Relaxed structures: P-3m1 MgBr2(0001) on I4/mmm Cs2HgO2(001)

12 cells of MgBr2(0001) on 8 of Cs2HgO2(001), with [5-1-40] along [2-10]; the film is strained by +4.8% and −4.6% in the plane and +0.5% along its normal. The learned potential PET-MAD placed the film on the substrate, for up to three pairs of terminations. DFT then relaxed up to 6 Å on each side of the interface, with the rest of the substrate held and the rest of the film rigid, and the same atoms of each slab alone.

The interface (72 Br, 48 Cs, 24 Hg, 36 Mg and 48 O atoms), relaxed in r2SCAN+rVV10:
228
Lattice="4.3577 8.7154 0 -13.0731 8.7154 0 0 0 51.84" pbc="T T F"
Cs -2.174 2.185 6.654
Cs -6.531 6.543 6.654
Cs -2.174 6.543 6.654
Cs 2.184 6.543 6.654
Cs -10.889 10.9 6.654
Cs -6.531 10.9 6.654
Cs -2.174 10.9 6.654
Cs -6.531 15.258 6.654
O -4.349 4.367 7.212
O 0.009 4.367 7.212
O -13.064 8.725 7.212
O -8.706 8.725 7.212
O -4.349 8.725 7.212
O 0.009 8.725 7.212
O -8.706 13.082 7.212
O -4.349 13.082 7.212
Hg 0.004 0.005 9.177
Hg -4.354 4.362 9.177
Hg 0.004 4.362 9.177
Hg -8.711 8.72 9.177
Hg -4.354 8.72 9.177
Hg 0.004 8.72 9.177
Hg -8.711 13.078 9.177
Hg -4.354 13.078 9.177
O 0 0 11.145
O -4.358 4.358 11.145
O 0 4.358 11.145
O -8.715 8.715 11.145
O -4.358 8.715 11.145
O 0 8.715 11.145
O -8.715 13.073 11.145
O -4.358 13.073 11.145
Cs -2.179 2.179 11.558
Cs -6.536 6.536 11.558
Cs -2.179 6.537 11.558
Cs 2.179 6.537 11.558
Cs -10.894 10.894 11.558
Cs -6.536 10.894 11.558
Cs -2.179 10.894 11.558
Cs -6.536 15.252 11.558
Cs 0 0 14.054
Cs -4.358 4.358 14.054
Cs 0 4.358 14.054
Cs -8.715 8.715 14.054
Cs -4.358 8.715 14.054
Cs 0 8.715 14.054
Cs -8.715 13.073 14.054
Cs -4.358 13.073 14.054
O -2.179 2.179 14.468
O -6.536 6.536 14.468
O -2.179 6.537 14.468
O 2.179 6.537 14.468
O -10.894 10.894 14.468
O -6.536 10.894 14.468
O -2.179 10.894 14.468
O -6.536 15.252 14.468
Hg -2.179 2.179 16.451
Hg -6.536 6.536 16.451
Hg -2.179 6.537 16.451
Hg 2.179 6.537 16.451
Hg -10.894 10.894 16.451
Hg -6.536 10.894 16.451
Hg -2.179 10.894 16.451
Hg -6.536 15.252 16.451
O -2.179 2.179 18.434
O -6.536 6.536 18.434
O -2.179 6.537 18.434
O 2.179 6.537 18.434
O -10.894 10.894 18.434
O -6.536 10.894 18.434
O -2.179 10.894 18.434
O -6.536 15.252 18.434
Cs 0 0 18.848
Cs -4.358 4.358 18.848
Cs 0 4.358 18.848
Cs -8.715 8.715 18.848
Cs -4.358 8.715 18.848
Cs 0 8.715 18.848
Cs -8.715 13.073 18.848
Cs -4.358 13.073 18.848
Cs -2.179 2.179 21.344
Cs -6.536 6.536 21.344
Cs -2.179 6.537 21.344
Cs 2.179 6.537 21.344
Cs -10.894 10.894 21.344
Cs -6.536 10.894 21.344
Cs -2.179 10.894 21.344
Cs -6.536 15.252 21.344
O 0 0 21.772
O -4.356 4.358 21.771
O 0 4.358 21.782
O -8.715 8.716 21.759
O -4.355 8.716 21.763
O 0.001 8.716 21.781
O -8.715 13.073 21.763
O -4.356 13.074 21.758
Hg -0.013 0.012 23.74
Hg -4.351 4.343 23.738
Hg -8.73 8.719 23.726
Hg -4.343 8.704 23.73
Hg -0.001 8.706 23.749
Hg -8.736 13.082 23.73
Hg -4.352 13.067 23.724
Hg -0.005 4.363 23.75
O -0.021 0.02 25.705
O -4.35 4.333 25.703
O -0.011 4.365 25.716
O -8.741 8.721 25.689
O -4.337 8.695 25.693
O -0.005 8.698 25.714
O -8.751 13.089 25.694
O -4.35 13.06 25.688
Cs -6.532 6.502 26.098
Cs -6.542 10.893 26.053
Cs -6.558 15.283 26.11
Cs -2.187 2.173 26.191
Cs -2.183 6.525 26.211
Cs 2.165 6.535 26.21
Cs -10.915 10.921 26.198
Cs -2.171 10.858 26.19
Br -0.371 2.847 29.617
Br -3.666 5.033 29.625
Br -0.019 6.481 29.615
Br 3.623 7.931 29.624
Br -3.304 8.67 29.641
Br 0.332 10.115 29.619
Br -9.814 13.009 29.635
Br -6.938 7.223 29.718
Br -10.175 9.368 29.672
Br -6.559 10.842 29.731
Br -2.947 12.309 29.68
Br -6.182 14.458 29.714
Mg -2.681 3.095 31.126
Mg 0.957 4.546 31.125
Mg -2.32 6.725 31.135
Mg 1.318 8.179 31.122
Mg -12.486 9.63 31.141
Mg -5.942 5.269 31.176
Mg -9.226 7.454 31.224
Mg -5.577 8.902 31.207
Mg -1.955 10.354 31.155
Mg -8.869 11.084 31.191
Mg -5.221 12.536 31.229
Mg -8.502 14.714 31.16
Br -1.709 1.159 32.632
Br -1.338 4.787 32.628
Br 2.278 6.246 32.64
Br -0.97 8.414 32.638
Br -4.959 3.328 32.653
Br -8.232 5.515 32.711
Br -4.59 6.958 32.672
Br -11.532 7.703 32.675
Br -7.886 9.155 32.709
Br -4.227 10.591 32.695
Br -11.163 11.333 32.654
Br -7.537 12.788 32.694
Br -0.266 2.855 35.907
Br -3.534 5.034 35.907
Br 0.097 6.487 35.907
Br -6.802 7.213 35.907
Br 3.729 7.939 35.907
Br -3.171 8.665 35.907
Br -10.07 9.392 35.907
Br 0.461 10.118 35.907
Br -6.439 10.844 35.907
Br -2.808 12.297 35.907
Br -9.707 13.023 35.907
Br -6.076 14.476 35.907
Mg -2.565 3.099 37.407
Mg 1.067 4.552 37.407
Mg -5.833 5.278 37.407
Mg -2.202 6.73 37.407
Mg -9.101 7.457 37.407
Mg 1.43 8.183 37.407
Mg -5.47 8.909 37.407
Mg -12.37 9.636 37.407
Mg -1.838 10.362 37.407
Mg -8.738 11.088 37.407
Mg -5.107 12.541 37.407
Mg -8.375 14.719 37.407
Br -1.597 1.163 38.908
Br -4.866 3.342 38.908
Br -1.234 4.794 38.908
Br -8.134 5.52 38.908
Br 2.397 6.247 38.908
Br -4.503 6.973 38.908
Br -11.402 7.699 38.908
Br -0.871 8.425 38.908
Br -7.771 9.152 38.908
Br -4.139 10.604 38.908
Br -11.039 11.331 38.908
Br -7.408 12.783 38.908
Br -0.179 2.852 42.174
Br -3.448 5.031 42.174
Br 0.184 6.484 42.174
Br -6.716 7.21 42.174
Br 3.815 7.936 42.174
Br -3.084 8.662 42.174
Br -9.984 9.389 42.174
Br 0.547 10.115 42.174
Br -6.353 10.841 42.174
Br -2.721 12.294 42.174
Br -9.621 13.02 42.174
Br -5.99 14.473 42.174
Mg -2.475 3.099 43.673
Mg 1.156 4.551 43.673
Mg -5.744 5.277 43.673
Mg -2.112 6.73 43.673
Mg -9.012 7.456 43.673
Mg 1.519 8.183 43.673
Mg -5.381 8.909 43.673
Mg -12.28 9.635 43.673
Mg -1.749 10.361 43.673
Mg -8.649 11.088 43.673
Mg -5.017 12.54 43.673
Mg -8.286 14.719 43.673
Br -1.5 1.162 45.181
Br -4.768 3.341 45.181
Br -1.137 4.794 45.181
Br -8.036 5.52 45.181
Br 2.495 6.246 45.181
Br -4.405 6.973 45.181
Br -11.305 7.699 45.181
Br -0.774 8.425 45.181
Br -7.673 9.151 45.181
Br -4.042 10.604 45.181
Br -10.942 11.33 45.181
Br -7.31 12.783 45.181

The strained slab of P-3m1 MgBr2(0001) alone (72 Br and 36 Mg atoms), relaxed in r2SCAN+rVV10:
108
Lattice="4.3577 8.7154 0 -13.0731 8.7154 0 0 0 28.8" pbc="T T F"
Br -0.395 2.847 6.638
Br -3.66 5.028 6.641
Br -0.029 6.481 6.639
Br -6.928 7.208 6.64
Br 3.601 7.931 6.638
Br -3.299 8.659 6.639
Br -10.197 9.386 6.639
Br 0.333 10.112 6.639
Br -6.565 10.838 6.639
Br -2.934 12.291 6.639
Br -9.833 13.015 6.64
Br -6.201 14.469 6.639
Mg -2.689 3.095 8.146
Mg 0.941 4.545 8.144
Mg -5.959 5.274 8.147
Mg -2.326 6.726 8.145
Mg -9.225 7.454 8.145
Mg 1.306 8.179 8.146
Mg -5.592 8.905 8.145
Mg -12.495 9.63 8.144
Mg -1.962 10.357 8.145
Mg -8.861 11.082 8.145
Mg -5.229 12.535 8.145
Mg -8.498 14.714 8.145
Br -1.708 1.158 9.643
Br -4.978 3.337 9.643
Br -1.347 4.789 9.644
Br -8.245 5.515 9.643
Br 2.285 6.239 9.642
Br -4.614 6.966 9.643
Br -11.513 7.694 9.642
Br -0.983 8.419 9.643
Br -7.881 9.145 9.643
Br -4.25 10.598 9.644
Br -11.15 11.322 9.64
Br -7.518 12.776 9.642
Br -0.254 2.844 12.889
Br -3.522 5.023 12.889
Br 0.109 6.475 12.889
Br -6.791 7.202 12.889
Br 3.74 7.928 12.889
Br -3.159 8.654 12.889
Br -10.059 9.381 12.889
Br 0.472 10.107 12.889
Br -6.428 10.833 12.889
Br -2.796 12.286 12.889
Br -9.696 13.012 12.889
Br -6.064 14.464 12.889
Mg -2.553 3.088 14.389
Mg 1.078 4.54 14.389
Mg -5.822 5.267 14.389
Mg -2.19 6.719 14.389
Mg -9.09 7.445 14.389
Mg 1.441 8.172 14.389
Mg -5.458 8.898 14.389
Mg -12.358 9.624 14.389
Mg -1.827 10.351 14.389
Mg -8.727 11.077 14.389
Mg -5.095 12.529 14.389
Mg -8.364 14.708 14.389
Br -1.586 1.151 15.889
Br -4.854 3.33 15.889
Br -1.223 4.783 15.889
Br -8.123 5.509 15.889
Br 2.409 6.235 15.889
Br -4.491 6.962 15.889
Br -11.391 7.688 15.889
Br -0.86 8.414 15.889
Br -7.76 9.141 15.889
Br -4.128 10.593 15.889
Br -11.028 11.319 15.889
Br -7.396 12.772 15.889
Br -0.168 2.841 19.155
Br -3.436 5.02 19.155
Br 0.195 6.472 19.155
Br -6.704 7.199 19.155
Br 3.827 7.925 19.155
Br -3.073 8.651 19.155
Br -9.973 9.377 19.155
Br 0.558 10.104 19.155
Br -6.341 10.83 19.155
Br -2.71 12.283 19.155
Br -9.61 13.009 19.155
Br -5.978 14.461 19.155
Mg -2.464 3.087 20.655
Mg 1.167 4.54 20.655
Mg -5.732 5.266 20.655
Mg -2.101 6.719 20.655
Mg -9.001 7.445 20.655
Mg 1.53 8.171 20.655
Mg -5.369 8.898 20.655
Mg -12.269 9.624 20.655
Mg -1.738 10.35 20.655
Mg -8.637 11.076 20.655
Mg -5.006 12.529 20.655
Mg -8.274 14.708 20.655
Br -1.489 1.151 22.163
Br -4.757 3.33 22.163
Br -1.125 4.782 22.163
Br -8.025 5.509 22.163
Br 2.506 6.235 22.163
Br -4.394 6.961 22.163
Br -11.293 7.688 22.163
Br -0.762 8.414 22.163
Br -7.662 9.14 22.163
Br -4.03 10.593 22.163
Br -10.93 11.319 22.163
Br -7.299 12.772 22.163
